Relaxed structures from a DFT study of these cases:
- the reaction O-H* + HfCl4 → O-HfCl3* + HCl at a full inhibitor layer of bis(dimethylamino)dimethylsilane (bound by SiMe2(NMe2)2 + H* → SiC4H12N* + C2H7N; 1.8 per nm²), less one molecule per cell, on amorphous Al2O3 with 7.2 OH per nm²
- HfCl4 adsorbed on a full inhibitor layer of bis(dimethylamino)dimethylsilane (bound by SiMe2(NMe2)2 + H* → SiC4H12N* + C2H7N; 1.8 per nm²), less one molecule per cell, on amorphous Al2O3 with 7.2 OH per nm²
- the reaction O-[C4H12NSi]* + HfCl4 → O-HfCl3* + [C4H12NSi]Cl at a full inhibitor layer of bis(dimethylamino)dimethylsilane (bound by SiMe2(NMe2)2 + H* → SiC4H12N* + C2H7N; 1.8 per nm²), less one molecule per cell, on amorphous Al2O3 with 7.2 OH per nm²
- the reaction O-[C4H12NSi]* + HfCl4 → O-HfCl3* + [C4H12NSi]Cl at a full inhibitor layer of bis(dimethylamino)dimethylsilane (bound by SiMe2(NMe2)2 + H* → SiC4H12N* + C2H7N; 1.8 per nm²) on amorphous Al2O3 with 7.2 OH per nm²
- the reaction O-H* + HfCl4 → O-HfCl3* + HCl at a full inhibitor layer of bis(dimethylamino)dimethylsilane (bound by SiMe2(NMe2)2 + H* → SiC4H12N* + C2H7N; 1.8 per nm²) on amorphous Al2O3 with 7.2 OH per nm²
- HfCl4 adsorbed on a full inhibitor layer of bis(dimethylamino)dimethylsilane (bound by SiMe2(NMe2)2 + H* → SiC4H12N* + C2H7N; 1.8 per nm²) on amorphous Al2O3 with 7.2 OH per nm²

They can include metastable forms and reference structures, such as a clean host or a free molecule. Learned potentials proposed many of the starting structures, and made any amorphous part.

A slab (Al36C8Cl3H35HfN2O61Si2), relaxed in r2SCAN+rVV10 with the first 52 atoms held:
148
Lattice="10.3634 0 0 -0.0736 10.699 0 0 0 30" pbc="T T F"
H 0.559 4.656 6
H 9.607 0.713 6.199
H 5.632 10.403 6.731
O 0.467 5.129 6.829
O 9.748 10.666 6.761
H 9.216 6.821 7.071
O 5.081 10.394 7.52
H 5.85 3.325 7.611
H 1.074 0.032 7.696
O 8.667 6.339 7.703
O 9.895 2.857 7.856
O 7.309 9.059 7.923
O 7.394 1.112 8.008
O 5.21 2.731 8.013
O 2.407 3.369 8.13
Al 9.449 4.684 8.081
Al 1.776 5.05 8.104
O 2.843 6.349 8.106
Al 8.641 10.293 8.097
O 1.708 0.529 8.281
Al 1.059 2.227 8.485
Al 5.694 1.061 8.626
O 7.882 4.029 8.639
O 9.609 8.793 8.656
Al 8.473 2.212 8.85
Al 5.698 9.097 8.78
Al 8.071 7.672 8.858
O 3.776 9.044 9.201
Al 3.864 3.176 9.336
O 0.419 4.942 9.326
O 9.387 0.712 9.424
Al 3.141 7.388 9.432
O 4.031 1.361 9.509
O 6.329 7.542 9.528
Al 2.936 10.63 9.5
O 5.972 10.427 9.972
Al 6.879 4.149 10.114
O 0.801 2.328 10.245
O 5.134 4.168 10.174
Al 10.305 8.272 10.16
O 1.593 7.613 10.329
O 9.011 7.104 10.36
O 7.605 2.534 10.503
O 2.728 4.054 10.619
Al 0.226 0.58 10.739
O 4.096 6.629 10.674
Al 0.954 4.024 10.781
O 1.936 10.629 10.955
O 7.274 5.504 11.122
Al 5.875 6.843 11.183
O 9.971 9.604 11.252
Al 4.009 4.947 11.604
Al 5.884 10.121 11.64
Al 8.894 5.942 11.714
O 10.033 4.522 11.931
Al 8.032 1.807 12.083
Al 2.004 7.232 12.076
O 9.735 1.301 12.2
O 6.361 8.464 12.23
O 4.393 10.561 12.492
O 6.876 0.574 12.578
O 2.464 5.627 12.644
O 5.244 5.969 12.602
O 0.261 7.364 12.611
O 4.56 3.561 12.721
Al 2.556 10.387 12.672
Al 10.129 9.096 12.895
O 2.728 8.542 13.017
O 7.745 3.118 13.248
O 2.307 1.418 13.292
O 8.586 5.871 13.518
O 0.885 10.225 13.537
Al 0.366 1.198 13.712
Al 3.557 2.52 13.708
Al 6.058 3.369 13.744
Al 9.534 4.245 13.747
Al 7.09 8.528 13.915
O 8.831 8.55 13.906
Al 5.416 0.232 14.028
Al 5.175 6.179 14.297
O 5.124 1.92 14.431
O 0.137 2.841 14.36
Al 9.904 6.982 14.35
Al 2.247 5.41 14.45
O 0.475 5.395 14.605
H 1.67 3.295 14.746
O 2.608 3.665 14.684
O 3.552 6.619 14.808
O 6.687 10.036 14.836
O 6.046 4.725 14.856
O 6.512 7.176 14.861
Al 2.847 8.338 14.893
O 3.967 9.953 14.871
O 9.388 0.808 14.974
O 0.986 7.959 15.045
Al 7.543 5.679 15.393
O 8.683 4.144 15.477
Al 9.22 2.414 15.784
H 3.961 10.06 15.837
Al 8.094 10.576 15.847
O 9.056 6.68 15.923
H 0.82 8.252 15.956
H 5.577 2.776 16.503
O 2.858 8.564 16.622
H 8.617 8.395 16.705
O 7.888 1.458 16.812
Hf 9.986 5.221 16.943
O 8.653 9.344 16.86
H 1.355 0.218 17
Cl 2.053 5.414 17.041
O 10.223 3.111 17.113
H 4.091 2.532 17.434
C 5.106 2.963 17.46
H 4.989 4.047 17.574
H 3.748 0.587 17.707
Cl 7.296 5.382 17.653
H 5.036 10.165 17.738
H 0.335 2.671 17.824
H 10.225 0.122 17.937
C 0.953 0.115 18.015
Si 2.89 8.993 18.176
C 4.092 10.418 18.226
Si 7.387 1.572 18.448
N 5.89 2.401 18.524
H 1.275 1.005 18.599
N 1.324 9.584 18.62
H 6.835 9.765 18.594
H 4.309 7.15 18.93
H 4.414 0.053 19.234
Cl 10.11 5.887 19.216
C 7.24 10.567 19.204
C 3.41 7.631 19.325
H 8.755 3.503 19.354
H 2.645 6.862 19.436
H 9.604 1.945 19.544
C 8.629 2.439 19.538
H 8.244 10.26 19.498
H 9.965 9.124 19.725
C 5.344 2.725 19.827
H 4.296 2.402 19.897
C 0.669 9.316 19.883
H 5.373 3.807 20.015
H 6.636 10.639 20.114
H 3.653 8.024 20.315
H 1.093 8.431 20.353
H 5.894 2.229 20.629
H 8.248 2.341 20.56
H 0.765 10.159 20.586

A slab (Al36C8H36N2O61Si2), relaxed in r2SCAN+rVV10 with the first 52 atoms held:
145
Lattice="10.3634 0 0 -0.0736 10.699 0 0 0 27.5" pbc="T T F"
H 0.559 4.656 6
H 9.607 0.713 6.199
H 5.632 10.403 6.731
O 0.467 5.129 6.829
O 9.748 10.666 6.761
H 9.216 6.821 7.071
O 5.081 10.394 7.52
H 5.85 3.325 7.611
H 1.074 0.032 7.696
O 8.667 6.339 7.703
O 9.895 2.857 7.856
O 7.309 9.059 7.923
O 7.394 1.112 8.008
O 5.21 2.731 8.013
O 2.407 3.369 8.13
Al 9.449 4.684 8.081
Al 1.776 5.05 8.104
O 2.843 6.349 8.106
Al 8.641 10.293 8.097
O 1.708 0.529 8.281
Al 1.059 2.227 8.485
Al 5.694 1.061 8.626
O 7.882 4.029 8.639
O 9.609 8.793 8.656
Al 8.473 2.212 8.85
Al 5.698 9.097 8.78
Al 8.071 7.672 8.858
O 3.776 9.044 9.201
Al 3.864 3.176 9.336
O 0.419 4.942 9.326
O 9.387 0.712 9.424
Al 3.141 7.388 9.432
O 4.031 1.361 9.509
O 6.329 7.542 9.528
Al 2.936 10.63 9.5
O 5.972 10.427 9.972
Al 6.879 4.149 10.114
O 0.801 2.328 10.245
O 5.134 4.168 10.174
Al 10.305 8.272 10.16
O 1.593 7.613 10.329
O 9.011 7.104 10.36
O 7.605 2.534 10.503
O 2.728 4.054 10.619
Al 0.226 0.58 10.739
O 4.096 6.629 10.674
Al 0.954 4.024 10.781
O 1.936 10.629 10.955
O 7.274 5.504 11.122
Al 5.875 6.843 11.183
O 9.971 9.604 11.252
Al 4.009 4.947 11.604
Al 5.887 10.119 11.643
Al 8.89 5.93 11.699
O 10.059 4.549 11.954
Al 8.014 1.817 12.087
Al 1.995 7.269 12.086
O 9.741 1.326 12.208
O 6.38 8.451 12.206
O 4.382 10.527 12.5
O 6.884 0.559 12.564
O 2.469 5.643 12.562
O 5.238 5.968 12.614
O 0.279 7.43 12.675
Al 2.544 10.392 12.694
O 4.503 3.564 12.758
Al 10.084 9.127 12.9
O 2.728 8.534 13.077
O 7.627 3.128 13.171
O 2.304 1.42 13.326
O 8.626 5.928 13.511
O 0.866 10.224 13.543
Al 0.38 1.202 13.716
Al 3.489 2.583 13.822
Al 6.004 3.328 13.762
Al 9.687 4.36 13.809
Al 7.073 8.524 13.895
Al 5.329 0.231 14.042
O 8.829 8.589 13.987
O 0.315 2.915 14.327
Al 2.281 5.347 14.308
Al 5.14 6.148 14.316
O 5.067 1.913 14.487
Al 9.99 7.059 14.457
H 1.258 3.243 14.642
O 0.559 5.511 14.55
O 2.634 3.73 14.808
O 3.503 6.556 14.844
O 6.52 7.134 14.805
O 6.615 10.021 14.78
O 9.365 0.941 14.919
O 6.043 4.709 14.89
O 3.87 9.989 14.915
Al 2.847 8.319 14.953
Al 7.634 5.6 15.058
O 8.659 4.123 15.337
O 0.997 8.04 15.251
Al 8.087 -0.001 15.715
Al 9.159 2.503 15.889
H 3.914 10.064 15.884
O 8.869 6.695 15.963
H 0.801 8.275 16.208
O 7.655 1.578 16.539
H 9.368 6.195 16.619
O 3.208 8.442 16.698
H 8.436 8.605 16.7
O 8.384 9.542 16.913
H 4.62 1.439 16.99
H 1.389 5.742 17.148
O 10.186 2.579 17.274
H 0.61 3.123 17.27
H 4.717 3.7 17.448
H 5.592 5.225 17.535
H 3.095 5.46 17.47
H 1.682 10.442 17.501
H 5.273 10.661 17.661
C 5.193 1.035 17.827
C 2.202 5.959 17.851
H -0.032 10.429 17.936
Si 6.85 1.866 17.995
Si 2.508 7.803 18.002
C 5.419 4.271 18.055
N 0.919 8.556 18.057
N 6.661 3.554 18.24
C 0.945 10.019 18.187
H 7.871 5.277 18.306
H 4.591 1.141 18.733
H 1.948 5.497 18.809
H 10.239 6.899 18.846
H 9.313 8.414 18.77
C 7.678 4.361 18.887
H 8.618 3.815 18.962
H 4.937 4.511 19.015
C 10.296 7.983 18.971
H 7.94 0.036 19.188
H 1.203 10.336 19.208
C 7.893 1.118 19.331
H 8.916 1.496 19.278
H 4.505 7.677 19.447
C 3.53 8.168 19.514
H 3.71 9.241 19.612
H 7.369 4.683 19.892
H 0.178 8.184 20.026
H 7.49 1.329 20.324
H 3.046 7.822 20.431

A slab (Al36C8Cl4H36HfN2O61Si2), relaxed in r2SCAN+rVV10 with the first 52 atoms held:
150
Lattice="10.3634 0 0 -0.0736 10.699 0 0 0 30" pbc="T T F"
H 0.559 4.656 6
H 9.607 0.713 6.199
H 5.632 10.403 6.731
O 0.467 5.129 6.829
O 9.748 10.666 6.761
H 9.216 6.821 7.071
O 5.081 10.394 7.52
H 5.85 3.325 7.611
H 1.074 0.032 7.696
O 8.667 6.339 7.703
O 9.895 2.857 7.856
O 7.309 9.059 7.923
O 7.394 1.112 8.008
O 5.21 2.731 8.013
O 2.407 3.369 8.13
Al 9.449 4.684 8.081
Al 1.776 5.05 8.104
O 2.843 6.349 8.106
Al 8.641 10.293 8.097
O 1.708 0.529 8.281
Al 1.059 2.227 8.485
Al 5.694 1.061 8.626
O 7.882 4.029 8.639
O 9.609 8.793 8.656
Al 8.473 2.212 8.85
Al 5.698 9.097 8.78
Al 8.071 7.672 8.858
O 3.776 9.044 9.201
Al 3.864 3.176 9.336
O 0.419 4.942 9.326
O 9.387 0.712 9.424
Al 3.141 7.388 9.432
O 4.031 1.361 9.509
O 6.329 7.542 9.528
Al 2.936 10.63 9.5
O 5.972 10.427 9.972
Al 6.879 4.149 10.114
O 0.801 2.328 10.245
O 5.134 4.168 10.174
Al 10.305 8.272 10.16
O 1.593 7.613 10.329
O 9.011 7.104 10.36
O 7.605 2.534 10.503
O 2.728 4.054 10.619
Al 0.226 0.58 10.739
O 4.096 6.629 10.674
Al 0.954 4.024 10.781
O 1.936 10.629 10.955
O 7.274 5.504 11.122
Al 5.875 6.843 11.183
O 9.971 9.604 11.252
Al 4.009 4.947 11.604
Al 8.89 5.937 11.706
Al 5.898 10.126 11.65
O 10.058 4.548 11.964
Al 8.025 1.813 12.085
Al 1.977 7.269 12.088
O 9.764 1.365 12.174
O 6.373 8.444 12.206
O 4.387 10.514 12.523
O 6.941 0.523 12.558
O 2.452 5.639 12.55
O 5.237 5.962 12.618
O 0.249 7.427 12.668
Al 2.534 10.379 12.698
O 4.484 3.57 12.776
Al 10.069 9.129 12.903
O 2.722 8.524 13.082
O 7.609 3.122 13.167
O 2.295 1.425 13.304
O 8.613 5.932 13.523
O 0.855 10.23 13.53
Al 0.385 1.213 13.68
Al 3.476 2.574 13.83
Al 5.992 3.328 13.758
Al 9.688 4.37 13.813
Al 7.054 8.515 13.89
O 8.809 8.612 14.008
Al 5.25 0.199 14.095
Al 2.267 5.338 14.292
Al 5.131 6.137 14.323
O 0.298 2.904 14.39
O 5.062 1.901 14.485
O 0.552 5.526 14.545
Al 9.96 7.061 14.47
O 9.267 0.954 14.738
H 1.279 3.246 14.684
O 2.585 3.714 14.8
O 3.484 6.535 14.83
O 6.506 7.13 14.807
O 6.561 10.001 14.807
O 6.035 4.699 14.903
O 3.775 10.013 14.944
Al 2.833 8.296 14.976
Al 7.622 5.605 15.085
O 0.964 8.071 15.212
O 8.647 4.117 15.333
Al 8.041 0.046 15.626
Al 9.166 2.487 15.797
H 3.723 10.135 15.909
O 8.864 6.695 15.979
H 0.755 8.657 15.964
H 9.379 6.216 16.641
O 3.147 8.385 16.702
O 8.002 1.44 16.763
O 8.486 9.732 16.942
H 5.447 2.211 17.036
H 1.473 5.756 17.002
H 8.639 8.793 17.069
Cl 1.048 10.673 17.203
O 10.146 2.5 17.266
H 4.677 5.67 17.256
H 0.707 2.724 17.39
H 7.007 3.919 17.435
H 4.227 3.29 17.729
C 4.796 2.372 17.895
H 4.091 1.539 17.955
C 1.556 6.278 17.96
H 5.48 7.075 17.972
Si 3.047 7.428 18.011
C 4.619 6.404 18.066
H 0.644 6.862 18.128
Hf 9.353 0.655 18.269
C 7.429 4.366 18.336
H 7.281 5.454 18.288
H 8.507 4.162 18.355
H 4.024 9.952 18.59
H 1.603 5.513 18.739
H 4.73 5.856 19.007
N 2.864 8.413 19.399
Cl 6.878 0.597 19.505
Si 5.762 2.477 19.472
N 6.773 3.835 19.514
C 3.557 9.671 19.536
Cl 9.502 9.364 19.643
H 2.856 10.47 19.818
Cl 9.985 1.972 20.164
H 4.347 9.626 20.3
H 1.739 7.029 20.512
C 7.282 4.428 20.742
H 7.101 5.508 20.733
C 2.314 7.944 20.653
H 8.359 4.256 20.845
H 4.096 1.458 20.941
C 4.755 2.324 21.014
H 1.634 8.692 21.076
H 4.134 3.211 21.156
H 3.099 7.742 21.397
H 6.783 4.007 21.612
H 5.378 2.19 21.899

A slab (Al36C4Cl3H24HfNO61Si), relaxed in r2SCAN+rVV10 with the first 52 atoms held:
131
Lattice="10.3634 0 0 -0.0736 10.699 0 0 0 30" pbc="T T F"
H 0.559 4.656 6
H 9.607 0.713 6.199
H 5.632 10.403 6.731
O 0.467 5.129 6.829
O 9.748 10.666 6.761
H 9.216 6.821 7.071
O 5.081 10.394 7.52
H 5.85 3.325 7.611
H 1.074 0.032 7.696
O 8.667 6.339 7.703
O 9.895 2.857 7.856
O 7.309 9.059 7.923
O 7.394 1.112 8.008
O 5.21 2.731 8.013
O 2.407 3.369 8.13
Al 9.449 4.684 8.081
Al 1.776 5.05 8.104
O 2.843 6.349 8.106
Al 8.641 10.293 8.097
O 1.708 0.529 8.281
Al 1.059 2.227 8.485
Al 5.694 1.061 8.626
O 7.882 4.029 8.639
O 9.609 8.793 8.656
Al 8.473 2.212 8.85
Al 5.698 9.097 8.78
Al 8.071 7.672 8.858
O 3.776 9.044 9.201
Al 3.864 3.176 9.336
O 0.419 4.942 9.326
O 9.387 0.712 9.424
Al 3.141 7.388 9.432
O 4.031 1.361 9.509
O 6.329 7.542 9.528
Al 2.936 10.63 9.5
O 5.972 10.427 9.972
Al 6.879 4.149 10.114
O 0.801 2.328 10.245
O 5.134 4.168 10.174
Al 10.305 8.272 10.16
O 1.593 7.613 10.329
O 9.011 7.104 10.36
O 7.605 2.534 10.503
O 2.728 4.054 10.619
Al 0.226 0.58 10.739
O 4.096 6.629 10.674
Al 0.954 4.024 10.781
O 1.936 10.629 10.955
O 7.274 5.504 11.122
Al 5.875 6.843 11.183
O 9.971 9.604 11.252
Al 4.009 4.947 11.604
Al 8.887 5.934 11.704
Al 5.915 10.131 11.662
O 10.072 4.558 11.967
Al 8.045 1.806 12.07
Al 1.979 7.282 12.089
O 9.776 1.344 12.195
O 6.364 8.424 12.171
O 7.049 0.463 12.522
O 2.451 5.642 12.547
O 4.389 10.51 12.549
O 5.227 5.971 12.61
O 0.268 7.456 12.691
Al 2.52 10.365 12.684
O 4.505 3.595 12.817
Al 10.054 9.152 12.908
O 2.74 8.515 13.099
O 7.624 3.057 13.216
O 2.273 1.43 13.289
O 8.629 5.962 13.507
O 0.876 10.22 13.525
Al 0.381 1.209 13.711
Al 3.484 2.546 13.757
Al 9.727 4.387 13.83
Al 7.046 8.471 13.837
Al 6.022 3.249 13.869
O 8.792 8.632 14.004
Al 5.134 0.137 14.177
Al 2.262 5.383 14.279
Al 5.136 6.109 14.313
O 0.166 2.865 14.415
O 4.978 1.853 14.475
Al 9.969 7.083 14.478
O 0.57 5.536 14.563
O 6.477 9.918 14.735
O 2.562 3.699 14.782
O 3.496 6.514 14.85
O 6.495 7.118 14.791
O 9.395 0.777 14.894
H 1.62 3.329 14.861
O 6.04 4.691 14.907
Al 2.799 8.281 14.997
O 3.691 9.994 15.017
Al 7.623 5.628 15.082
O 8.677 4.217 15.336
O 0.975 8.044 15.269
Al 7.894 0.118 15.472
Al 9.041 2.5 15.57
O 7.359 1.786 15.904
O 8.844 6.753 15.954
H 3.748 10.075 15.99
H 0.792 8.221 16.267
H 9.306 6.295 16.663
O 3.198 8.338 16.734
H 1.506 5.633 17.177
O 7.874 10.37 17.185
O 9.307 2.273 17.348
H 1.643 10.371 17.384
H 7.513 9.572 17.575
H 10.254 10.369 17.666
H 3.147 5.415 17.797
Cl 5.048 0.775 17.949
N 0.839 8.501 17.934
Hf 7.277 1.703 17.955
H 10.005 2.525 17.953
C 2.193 5.917 17.982
Si 2.457 7.769 18.047
C 0.845 9.97 18.013
Cl 6.706 3.988 18.309
H 9.167 8.3 18.433
H 10.152 6.865 18.756
C 10.144 7.956 18.781
H 1.793 5.52 18.917
H 1.007 10.322 19.04
H 4.322 7.777 19.647
C 3.348 8.27 19.593
H 3.526 9.347 19.614
H 10.248 8.27 19.828
Cl 8.157 1.04 20.062
H 2.793 7.995 20.494

A molecule (C4ClH12NSi), relaxed in r2SCAN+rVV10:
19
C4ClH12NSi
Si -0.321 -0.766 -0.043
C -1.427 -0.976 1.432
H -2.038 -1.871 1.304
H -0.862 -1.099 2.356
H -2.096 -0.119 1.545
C -1.238 -0.877 -1.652
H -0.564 -0.948 -2.506
H -1.888 -0.011 -1.792
H -1.859 -1.775 -1.654
C 1.281 1.208 -1.09
N 0.54 0.709 0.056
C 1.143 1.129 1.31
H 0.793 0.921 -2.02
H 2.313 0.83 -1.112
H 1.326 2.301 -1.058
H 0.555 0.779 2.157
H 1.182 2.222 1.358
H 2.169 0.751 1.424
Cl 0.991 -2.406 -0.015

A slab (Al36C4Cl4H25HfNO61Si), relaxed in r2SCAN+rVV10 with the first 52 atoms held:
133
Lattice="10.3634 0 0 -0.0736 10.699 0 0 0 27.5" pbc="T T F"
H 0.559 4.656 6
H 9.607 0.713 6.199
H 5.632 10.403 6.731
O 0.467 5.129 6.829
O 9.748 10.666 6.761
H 9.216 6.821 7.071
O 5.081 10.394 7.52
H 5.85 3.325 7.611
H 1.074 0.032 7.696
O 8.667 6.339 7.703
O 9.895 2.857 7.856
O 7.309 9.059 7.923
O 7.394 1.112 8.008
O 5.21 2.731 8.013
O 2.407 3.369 8.13
Al 9.449 4.684 8.081
Al 1.776 5.05 8.104
O 2.843 6.349 8.106
Al 8.641 10.293 8.097
O 1.708 0.529 8.281
Al 1.059 2.227 8.485
Al 5.694 1.061 8.626
O 7.882 4.029 8.639
O 9.609 8.793 8.656
Al 8.473 2.212 8.85
Al 5.698 9.097 8.78
Al 8.071 7.672 8.858
O 3.776 9.044 9.201
Al 3.864 3.176 9.336
O 0.419 4.942 9.326
O 9.387 0.712 9.424
Al 3.141 7.388 9.432
O 4.031 1.361 9.509
O 6.329 7.542 9.528
Al 2.936 10.63 9.5
O 5.972 10.427 9.972
Al 6.879 4.149 10.114
O 0.801 2.328 10.245
O 5.134 4.168 10.174
Al 10.305 8.272 10.16
O 1.593 7.613 10.329
O 9.011 7.104 10.36
O 7.605 2.534 10.503
O 2.728 4.054 10.619
Al 0.226 0.58 10.739
O 4.096 6.629 10.674
Al 0.954 4.024 10.781
O 1.936 10.629 10.955
O 7.274 5.504 11.122
Al 5.875 6.843 11.183
O 9.971 9.604 11.252
Al 4.009 4.947 11.604
Al 5.905 10.136 11.645
Al 8.887 5.94 11.713
O 10.026 4.528 11.924
Al 8.05 1.816 12.086
Al 2.001 7.25 12.077
O 9.752 1.296 12.217
O 6.372 8.448 12.193
O 4.394 10.542 12.487
O 6.906 0.581 12.559
O 2.489 5.637 12.6
O 5.236 5.967 12.607
O 0.257 7.404 12.622
O 4.547 3.542 12.736
Al 2.557 10.364 12.694
Al 10.096 9.116 12.895
O 2.742 8.517 13.052
O 2.289 1.422 13.31
O 7.745 3.087 13.295
O 8.576 5.888 13.534
O 0.893 10.201 13.533
Al 0.397 1.186 13.729
Al 3.531 2.527 13.732
Al 6.046 3.295 13.759
Al 9.617 4.307 13.773
Al 7.066 8.469 13.868
O 8.818 8.568 13.948
Al 5.296 0.176 14.071
Al 5.138 6.133 14.308
O 0.107 2.841 14.368
O 0.511 5.446 14.441
Al 2.238 5.424 14.369
Al 9.951 6.984 14.367
O 5.072 1.885 14.473
O 2.62 3.703 14.728
O 6.027 4.673 14.842
O 6.492 7.13 14.833
O 6.608 9.962 14.756
H 1.705 3.339 14.883
O 3.523 6.578 14.865
O 3.818 10.005 14.902
O 9.482 0.741 15.023
Al 2.84 8.353 14.955
O 0.996 7.933 15.123
Al 7.536 5.63 15.29
O 8.73 4.234 15.533
Al 9.176 2.439 15.673
Al 8.028 10.567 15.682
H 3.758 10.399 15.873
O 8.983 6.702 15.957
H 0.953 7.947 16.095
O 7.618 1.554 16.248
H 8.718 7.561 16.386
H 2.458 1.827 16.661
O 2.811 8.459 16.72
H 1.61 0.264 16.796
H 6.897 1.887 16.788
O 8.335 9.27 16.77
O 9.961 2.898 17.204
Cl 1.619 5.237 17.246
C 2.354 0.916 17.264
H 4.765 2.003 17.309
N 3.641 0.222 17.363
Hf 9.584 5.046 17.549
H 5.858 8.768 17.485
Cl 7.016 5.346 17.592
H 8.752 9.251 17.634
C 4.652 1.107 17.935
H 5.607 0.583 18.003
H 10.074 2.405 18.02
Si 3.459 9.229 17.974
H 1.978 1.228 18.247
C 5.183 8.653 18.338
H 5.145 7.584 18.565
Cl 9.769 7.183 18.743
H 4.385 1.45 18.943
H 5.636 9.146 19.202
H 1.364 9.52 19.271
C 2.376 9.167 19.476
Cl 9.394 4.085 19.728
H 2.28 8.138 19.83
H 2.79 9.766 20.291

A slab (Al36C4Cl4H25HfNO61Si), relaxed in r2SCAN+rVV10 with the first 52 atoms held:
133
Lattice="10.3634 0 0 -0.0736 10.699 0 0 0 27.5" pbc="T T F"
H 0.559 4.656 6
H 9.607 0.713 6.199
H 5.632 10.403 6.731
O 0.467 5.129 6.829
O 9.748 10.666 6.761
H 9.216 6.821 7.071
O 5.081 10.394 7.52
H 5.85 3.325 7.611
H 1.074 0.032 7.696
O 8.667 6.339 7.703
O 9.895 2.857 7.856
O 7.309 9.059 7.923
O 7.394 1.112 8.008
O 5.21 2.731 8.013
O 2.407 3.369 8.13
Al 9.449 4.684 8.081
Al 1.776 5.05 8.104
O 2.843 6.349 8.106
Al 8.641 10.293 8.097
O 1.708 0.529 8.281
Al 1.059 2.227 8.485
Al 5.694 1.061 8.626
O 7.882 4.029 8.639
O 9.609 8.793 8.656
Al 8.473 2.212 8.85
Al 5.698 9.097 8.78
Al 8.071 7.672 8.858
O 3.776 9.044 9.201
Al 3.864 3.176 9.336
O 0.419 4.942 9.326
O 9.387 0.712 9.424
Al 3.141 7.388 9.432
O 4.031 1.361 9.509
O 6.329 7.542 9.528
Al 2.936 10.63 9.5
O 5.972 10.427 9.972
Al 6.879 4.149 10.114
O 0.801 2.328 10.245
O 5.134 4.168 10.174
Al 10.305 8.272 10.16
O 1.593 7.613 10.329
O 9.011 7.104 10.36
O 7.605 2.534 10.503
O 2.728 4.054 10.619
Al 0.226 0.58 10.739
O 4.096 6.629 10.674
Al 0.954 4.024 10.781
O 1.936 10.629 10.955
O 7.274 5.504 11.122
Al 5.875 6.843 11.183
O 9.971 9.604 11.252
Al 4.009 4.947 11.604
Al 5.902 10.14 11.649
Al 8.889 5.939 11.711
O 10.025 4.526 11.92
Al 8.053 1.817 12.084
Al 2.005 7.251 12.08
O 9.755 1.296 12.214
O 6.369 8.45 12.193
O 4.392 10.536 12.509
O 6.905 0.588 12.551
O 2.493 5.638 12.605
O 5.234 5.967 12.608
O 0.256 7.395 12.612
O 4.549 3.54 12.74
Al 2.552 10.361 12.685
Al 10.098 9.108 12.893
O 2.742 8.52 13.06
O 2.298 1.412 13.326
O 7.753 3.09 13.295
O 8.575 5.882 13.532
O 0.893 10.198 13.527
Al 0.399 1.183 13.724
Al 3.538 2.523 13.742
Al 6.052 3.292 13.761
Al 9.612 4.3 13.767
Al 7.069 8.468 13.866
O 8.82 8.557 13.941
Al 5.299 0.167 14.09
Al 5.139 6.132 14.31
O 0.107 2.838 14.357
O 0.51 5.436 14.439
Al 2.237 5.422 14.374
Al 9.946 6.973 14.358
O 5.08 1.88 14.477
O 2.631 3.703 14.738
O 6.631 9.968 14.746
O 6.029 4.672 14.843
O 6.494 7.13 14.832
H 1.724 3.337 14.914
O 3.523 6.58 14.875
O 9.495 0.735 15.023
Al 2.841 8.346 14.969
O 3.878 9.954 14.961
O 0.99 7.921 15.103
Al 7.536 5.63 15.298
O 8.732 4.231 15.541
Al 9.194 2.439 15.666
Al 8.04 10.566 15.684
O 8.989 6.699 15.955
H 3.904 10.266 15.959
H 0.942 7.919 16.075
O 7.636 1.57 16.235
H 8.721 7.559 16.381
O 2.763 8.454 16.739
H 6.955 1.926 16.811
O 8.324 9.258 16.767
H 0.884 0.169 17.033
O 9.991 2.897 17.188
H 2.898 1.74 17.345
H 4.636 1.995 17.257
Cl 1.628 5.23 17.255
H 6.158 0.149 17.539
Hf 9.592 5.035 17.542
N 3.983 10.684 17.524
Cl 7.019 5.377 17.593
H 8.774 9.261 17.615
H 5.48 9.205 17.715
C 3.853 1.414 17.759
Si 2.701 9.508 17.948
H 10.157 2.375 17.978
C 5.299 10.244 17.996
C 1.102 10.473 18.01
H 0.319 9.795 18.357
H 1.241 0.598 18.728
Cl 9.796 7.175 18.747
H 3.871 1.681 18.824
H 5.407 10.339 19.083
H 3.942 8.1 19.56
C 3.026 8.693 19.577
Cl 9.371 4.072 19.713
H 2.199 8.014 19.801
H 3.098 9.414 20.396
